Relaxed surfaces of ZrCo2 (Fd-3m)

Miller indices refer to the conventional cell with roughly a = 6.9 Å. A slab's termination, or an adsorbate's site, needn't be the most stable one. Unless it was free, the lattice is the bulk crystal's, which may come from another functional.

A (100) slab (24 Co and 12 Zr atoms, net moment 25.8 μB), relaxed in r2SCAN:
36
Lattice="6.9462 0 0 0 6.9462 0 0 0 25.4193" pbc="T T F"
Zr 0.868 6.078 7.811
Co 0.075 1.693 8.523
Co 1.661 3.517 8.523
Co 3.433 5.29 8.535
Co 5.25 6.866 8.535
Zr 2.919 1.171 9.013
Zr 5.764 4.038 9.013
Co 1.698 5.251 10.115
Co 0.038 6.905 10.115
Co 5.226 1.716 10.177
Co 3.456 3.494 10.177
Zr 0.868 2.605 10.907
Zr 4.341 6.078 10.953
Co 1.763 0.027 11.835
Co 6.92 5.183 11.835
Co 3.471 1.737 11.852
Co 5.212 3.472 11.852
Zr 6.137 0.868 12.71
Zr 2.546 4.341 12.71
Co 1.763 1.71 13.585
Co 6.92 3.5 13.585
Co 5.212 5.21 13.567
Co 3.471 6.945 13.567
Zr 4.341 2.605 14.466
Zr 0.868 6.078 14.513
Co 5.226 0.02 15.242
Co 3.456 5.189 15.242
Co 0.038 1.778 15.304
Co 1.698 3.432 15.304
Zr 2.919 0.565 16.406
Zr 5.764 4.644 16.406
Co 0.075 0.044 16.896
Co 5.25 1.817 16.884
Co 3.433 3.393 16.884
Co 1.661 5.166 16.896
Zr 0.868 2.605 17.608

A (100) slab (12 Co and 6 Zr atoms, net moment 13.1 μB), relaxed in r2SCAN with the first 6 atoms held:
18
Lattice="4.9117 0 0 0 4.9117 0 0 0 24.551" pbc="T T F"
Co 0 0 10.973
Co 2.456 0 10.973
Zr 3.684 2.456 11.841
Co 1.228 1.228 12.71
Co 1.228 3.684 12.71
Zr 3.684 0 13.578
Co 0.052 2.456 7.709
Co 2.404 2.456 7.709
Zr 1.228 0 8.271
Co 3.684 1.171 9.22
Co 3.684 3.741 9.22
Zr 1.228 2.456 10.052
Co 0.001 2.456 14.467
Co 2.455 2.456 14.467
Zr 1.228 0 15.29
Co 3.684 1.198 16.134
Co 3.684 3.713 16.134
Zr 1.228 2.456 16.914

A (111) slab (24 Co and 12 Zr atoms, net moment 26 μB), relaxed in r2SCAN with the first 16 atoms held:
36
Lattice="4.9117 0 0 0 8.5073 0 0 0 27.0312" pbc="T T F"
Zr 1.228 3.545 11.51
Zr 3.684 7.798 11.51
Co 1.228 0.709 12.012
Co 3.684 4.963 12.012
Zr 3.684 2.127 12.513
Zr 1.228 6.38 12.513
Co 0 0 14.017
Co 2.456 0 14.017
Co 1.228 2.127 14.017
Co 0 4.254 14.017
Co 2.456 4.254 14.017
Co 3.684 6.38 14.017
Zr 3.684 2.127 15.521
Zr 1.228 6.38 15.521
Co 1.228 3.545 16.022
Co 3.684 7.798 16.022
Zr 1.228 0.756 7.746
Co 3.684 2.096 8.129
Co 1.228 6.604 8.08
Zr 1.228 3.885 8.423
Zr 3.684 7.315 8.416
Co 0.013 1.425 10.023
Co 2.443 1.425 10.023
Co 3.684 3.6 9.965
Co 0.026 5.66 10.042
Co 2.429 5.66 10.042
Co 1.228 7.842 10.067
Zr 1.228 0.702 16.485
Zr 3.684 4.956 16.904
Co 0.025 2.696 17.96
Co 2.431 2.696 17.96
Co 1.228 4.933 17.983
Co 0.023 7.152 18.039
Co 2.433 7.152 18.039
Co 3.684 0.705 18.135
Zr 1.228 0.697 19.412

A (311) slab (40 Co and 20 Zr atoms, net moment 42.2 μB), relaxed in r2SCAN:
60
Lattice="4.9117 0 0 0 16.2903 0 0 0 25.4718" pbc="T T F"
Co 3.684 3.361 7.93
Zr 1.228 7.035 8.251
Zr 3.684 15.222 8.258
Co 3.684 5.593 8.54
Co 1.228 13.623 8.633
Co 2.472 1.373 8.668
Co 4.896 1.373 8.668
Zr 1.228 3.964 8.677
Co 0.052 9.578 8.727
Co 2.404 9.578 8.727
Zr 3.684 12.161 8.732
Co 3.684 7.731 9.531
Co 1.228 15.852 9.57
Zr 3.684 3.374 10.416
Zr 1.228 11.496 10.371
Co 0.024 5.936 10.608
Co 2.431 5.936 10.608
Co 2.478 14.066 10.618
Co 4.889 14.066 10.618
Co 1.228 1.855 10.681
Co 3.684 9.993 10.677
Zr 3.684 0.368 10.91
Zr 1.228 8.515 10.885
Co 3.684 12.208 11.648
Co 1.228 4.068 11.659
Zr 3.684 7.753 12.476
Zr 1.228 15.913 12.495
Co 0.006 2.222 12.745
Co 2.45 2.222 12.745
Co 1.228 6.294 12.736
Co 0.006 10.365 12.727
Co 2.45 10.365 12.727
Co 3.684 14.439 12.736
Zr 3.684 4.835 12.996
Zr 1.228 12.966 12.976
Co 3.684 0.38 13.824
Co 1.228 8.52 13.813
Zr 1.228 4.073 14.586
Zr 3.684 12.22 14.562
Co 3.684 2.595 14.795
Co 1.228 10.733 14.79
Co 0.024 6.652 14.864
Co 2.431 6.652 14.864
Co 2.478 14.812 14.854
Co 4.889 14.812 14.854
Zr 1.228 1.092 15.101
Zr 3.684 9.214 15.056
Co 3.684 4.857 15.94
Co 1.228 13.026 15.902
Zr 3.684 0.427 16.74
Co 0.052 3.01 16.745
Co 2.404 3.01 16.745
Zr 1.228 8.624 16.795
Co 2.472 11.215 16.804
Co 4.896 11.215 16.804
Co 1.228 15.255 16.839
Co 3.684 6.995 16.932
Zr 1.228 5.552 17.221
Zr 3.684 13.656 17.214
Co 3.684 9.227 17.542

A (331) slab (56 Co and 28 Zr atoms, net moment 59.7 μB), relaxed in r2SCAN:
84
Lattice="4.9117 0 0 0 21.4096 0 0 0 26.155" pbc="T T F"
Co 3.684 2.593 7.743
Zr 3.684 7.549 7.895
Zr 1.228 18.207 7.864
Co 3.684 10.06 8.445
Co 1.228 20.738 8.424
Co 2.472 4.696 8.53
Co 4.895 4.696 8.53
Co 0.014 15.354 8.585
Co 2.442 15.354 8.585
Zr 1.228 10.477 8.817
Zr 3.684 12.593 8.818
Zr 3.684 21.272 8.823
Zr 1.228 1.953 8.856
Co 3.684 17.315 9.047
Co 1.228 6.629 9.076
Co 1.228 13.643 9.743
Co 3.684 3.046 9.917
Co 0.01 19.155 9.922
Co 2.446 19.155 9.922
Co 2.468 8.464 9.967
Co 4.9 8.464 9.967
Zr 3.684 5.999 10.525
Zr 1.228 16.671 10.504
Co 3.684 10.439 10.717
Co 1.228 21.156 10.689
Zr 3.684 14.865 10.84
Zr 1.228 4.235 10.895
Co 0.01 12.353 11.397
Co 2.445 12.353 11.397
Co 0.008 1.671 11.458
Co 2.448 1.671 11.458
Co 3.684 17.755 11.536
Co 1.228 7.058 11.563
Zr 3.684 20.685 11.928
Zr 1.228 9.957 11.96
Co 3.684 3.655 12.299
Co 1.228 14.32 12.26
Zr 3.684 8.232 12.55
Zr 1.228 18.933 12.52
Co 0.001 16.318 13.048
Co 2.455 16.318 13.048
Co 1.228 0.282 13.077
Co 0.001 5.655 13.107
Co 2.455 5.655 13.107
Co 3.684 10.987 13.077
Zr 1.228 3.04 13.635
Zr 3.684 13.741 13.605
Co 1.228 7.653 13.895
Co 3.684 18.318 13.856
Zr 3.684 1.288 14.227
Zr 1.228 12.016 14.195
Co 3.684 4.218 14.619
Co 1.228 14.915 14.592
Co 0.008 20.302 14.697
Co 2.448 20.302 14.697
Co 0.01 9.62 14.758
Co 2.445 9.62 14.758
Zr 3.684 7.108 15.315
Zr 1.228 17.738 15.26
Co 3.684 11.534 15.438
Co 1.228 0.817 15.466
Zr 3.684 15.974 15.63
Zr 1.228 5.302 15.651
Co 0.01 2.818 16.233
Co 2.446 2.818 16.233
Co 2.468 13.509 16.188
Co 4.9 13.509 16.188
Co 3.684 18.927 16.238
Co 1.228 8.33 16.412
Co 3.684 4.658 17.108
Co 1.228 15.344 17.079
Zr 3.684 0.701 17.332
Zr 3.684 9.38 17.337
Zr 1.228 11.497 17.338
Zr 1.228 20.021 17.298
Co 0.014 6.619 17.57
Co 2.442 6.619 17.57
Co 2.472 17.277 17.625
Co 4.895 17.277 17.625
Co 1.228 1.236 17.731
Co 3.684 11.913 17.71
Zr 1.228 3.766 18.291
Zr 3.684 14.424 18.26
Co 3.684 19.38 18.412

A (110) slab (20 Co and 10 Zr atoms, net moment 21.3 μB), relaxed in r2SCAN with the first 12 atoms held:
30
Lattice="4.9117 0 0 0 6.9462 0 0 0 26.0513" pbc="T T F"
Co 3.684 1.737 11.184
Co 1.228 5.21 11.184
Zr 1.228 0.868 12.412
Co 0 3.473 12.412
Co 2.456 3.473 12.412
Zr 3.684 6.078 12.412
Co 3.684 1.737 13.64
Co 1.228 5.21 13.64
Co 0 0 14.868
Co 2.456 0 14.868
Zr 1.228 2.605 14.868
Zr 3.684 4.341 14.868
Zr 1.228 0.974 7.465
Zr 3.684 5.972 7.465
Co 0 3.473 7.812
Co 2.456 3.473 7.812
Co 3.684 1.621 8.618
Co 1.228 5.325 8.618
Co 0 0 9.913
Co 2.456 0 9.913
Zr 1.228 2.573 9.991
Zr 3.684 4.373 9.991
Co 3.684 1.667 16.083
Co 1.228 5.28 16.083
Co 0 3.473 17.234
Co 2.456 3.473 17.234
Zr 1.228 0.995 17.428
Zr 3.684 5.951 17.428
Co 3.684 1.781 18.386
Co 1.228 5.165 18.386

A (211) slab (64 Co and 32 Zr atoms, net moment 68.6 μB), relaxed in r2SCAN:
96
Lattice="4.9117 0 0 0 24.0623 0 0 0 26.3431" pbc="T T F"
Co 0.028 2.133 7.707
Co 2.428 2.133 7.707
Zr 1.228 7.801 8.12
Zr 1.228 4.665 8.198
Zr 1.228 19.68 8.25
Co 3.684 6.059 8.272
Zr 1.228 16.517 8.292
Co 3.684 17.854 8.378
Co 1.228 12.076 8.507
Co 1.228 23.962 8.515
Co 2.474 10.022 8.928
Co 4.894 10.022 8.928
Co 2.476 21.965 9
Co 4.891 21.965 9
Zr 3.684 0.346 9.422
Zr 3.684 12.476 9.379
Co 3.684 8.021 9.544
Co 1.228 14.166 9.521
Zr 3.684 3.473 9.622
Co 3.684 19.963 9.6
Co 1.228 2.053 9.676
Zr 3.684 15.53 9.662
Co 0.024 6.034 10.305
Co 2.432 6.034 10.305
Co 0.02 18.048 10.388
Co 2.435 18.048 10.388
Co 1.228 4.034 11.047
Zr 1.228 8.521 11.036
Co 3.684 10.046 11.046
Zr 1.228 11.594 10.986
Co 1.228 16.06 11.056
Zr 1.228 20.542 11.094
Co 3.684 22.015 11.112
Zr 1.228 23.578 11.09
Co 2.46 14.042 11.692
Co 4.907 14.042 11.692
Co 2.466 1.992 11.759
Co 4.902 1.992 11.759
Zr 3.684 4.488 12.44
Zr 3.684 7.496 12.437
Co 3.684 12.034 12.381
Co 3.684 24.037 12.445
Co 1.228 6.034 12.456
Zr 3.684 16.545 12.479
Co 1.228 18.052 12.522
Zr 3.684 19.542 12.517
Co 0.002 10.033 13.134
Co 2.453 10.033 13.134
Co 2.458 22.05 13.209
Co 4.909 22.05 13.209
Zr 1.228 12.541 13.826
Co 3.684 14.032 13.821
Zr 1.228 0.524 13.906
Co 3.684 1.987 13.887
Zr 1.228 3.533 13.903
Co 1.228 8.046 13.898
Zr 1.228 15.538 13.864
Co 1.228 20.049 13.962
Co 0.01 6.028 14.585
Co 2.446 6.028 14.585
Co 0.004 18.041 14.651
Co 2.452 18.041 14.651
Co 1.228 10.068 15.231
Zr 3.684 11.542 15.249
Co 3.684 3.987 15.296
Zr 3.684 8.506 15.253
Co 3.684 16.023 15.287
Co 1.228 22.037 15.297
Zr 3.684 23.562 15.307
Zr 3.684 20.489 15.357
Co 2.48 1.987 16.038
Co 4.888 1.987 16.038
Co 2.476 14.036 15.955
Co 4.891 14.036 15.955
Zr 1.228 4.548 16.721
Co 3.684 5.968 16.667
Co 1.228 12.12 16.744
Zr 1.228 16.553 16.681
Co 1.228 -0.001 16.799
Co 3.684 17.917 16.822
Zr 1.228 7.675 16.922
Zr 1.228 19.607 16.964
Co 0.02 10.118 17.343
Co 2.435 10.118 17.343
Co 0.018 22.061 17.415
Co 2.438 22.061 17.415
Co 3.684 8.121 17.828
Co 3.684 20.007 17.836
Co 1.228 14.229 17.965
Co 1.228 1.962 18.071
Zr 3.684 3.356 18.145
Zr 3.684 12.404 18.093
Zr 3.684 15.567 18.051
Zr 3.684 0.22 18.223
Co 2.483 5.887 18.636
Co 4.884 5.887 18.636

A (210) slab (56 Co and 28 Zr atoms, net moment 61.5 μB), relaxed in r2SCAN:
84
Lattice="8.5073 0 0 -2.8358 12.682 0 0 0 25.8725" pbc="T T F"
Co 3.724 0.204 7.648
Co 7.653 0.245 7.764
Zr 2.904 10.793 7.999
Zr 0.121 4.401 8.071
Co 5.66 1.233 8.518
Co 2.843 4.545 8.493
Co 5.627 10.821 8.469
Co 0.092 7.523 8.571
Zr 5.509 4.117 8.721
Zr -0.141 10.543 8.696
Zr 4.149 7.115 8.9
Zr 1.366 0.753 9.007
Co 3.555 2.285 9.064
Co 7.63 2.328 9.053
Co 6.367 8.548 9.141
Co 2.017 8.654 9.13
Co 6.99 6.26 9.67
Co 1.375 12.599 9.847
Co 1.407 3.207 9.888
Co 4.231 9.524 9.873
Zr 1.515 6.058 10.224
Zr 4.353 12.354 10.245
Co -0.734 4.132 10.612
Co -2.101 10.495 10.649
Co 2.128 10.481 10.633
Co 3.582 4.162 10.654
Zr -0.056 8.547 10.99
Zr 5.612 2.189 11.065
Co 5.672 5.092 11.34
Co -0.014 1.923 11.398
Co 2.826 8.253 11.403
Co -0.013 11.432 11.369
Zr 5.568 7.797 11.633
Zr 2.725 1.48 11.707
Co -0.7 6.006 12.127
Co 3.547 6.063 12.154
Co -2.118 12.41 12.181
Co 2.142 12.359 12.171
Zr 1.436 4.104 12.57
Zr 4.291 10.42 12.585
Co 4.254 3.805 12.936
Co 1.403 6.978 12.916
Co -1.418 10.146 12.936
Co 7.105 0.631 12.956
Zr 7.071 3.505 13.303
Zr 1.381 9.871 13.287
Co 4.96 1.546 13.718
Co 0.7 1.603 13.746
Co -0.718 7.881 13.692
Co 3.53 7.932 13.702
Zr 5.783 6.129 14.166
Zr 0.104 12.494 14.239
Co 2.836 2.517 14.532
Co 0.014 5.686 14.475
Co 5.684 8.86 14.503
Co 2.846 12.038 14.47
Zr 2.895 5.42 14.808
Zr 5.728 11.744 14.883
Co 4.925 3.448 15.219
Co -0.734 9.796 15.224
Co 3.543 9.81 15.24
Co 0.734 3.477 15.26
Zr 6.992 1.551 15.649
Zr 1.319 7.937 15.628
Co 7.101 4.402 15.985
Co 4.297 7.692 16.025
Co 1.441 10.767 15.999
Co 1.518 1.35 16.203
Co 3.655 11.637 16.743
Co -0.695 11.743 16.731
Co 0.877 5.281 16.819
Co 4.953 5.324 16.808
Zr -1.366 6.856 16.866
Zr 4.358 0.494 16.972
Zr 2.998 3.492 17.151
Zr 5.813 9.749 17.177
Co 8.416 0.086 17.301
Co 5.665 3.064 17.38
Co 2.847 6.376 17.354
Co 0.045 9.471 17.404
Zr -0.121 3.208 17.802
Zr 2.768 9.498 17.874
Co 0.854 7.364 18.109
Co 4.784 7.405 18.224
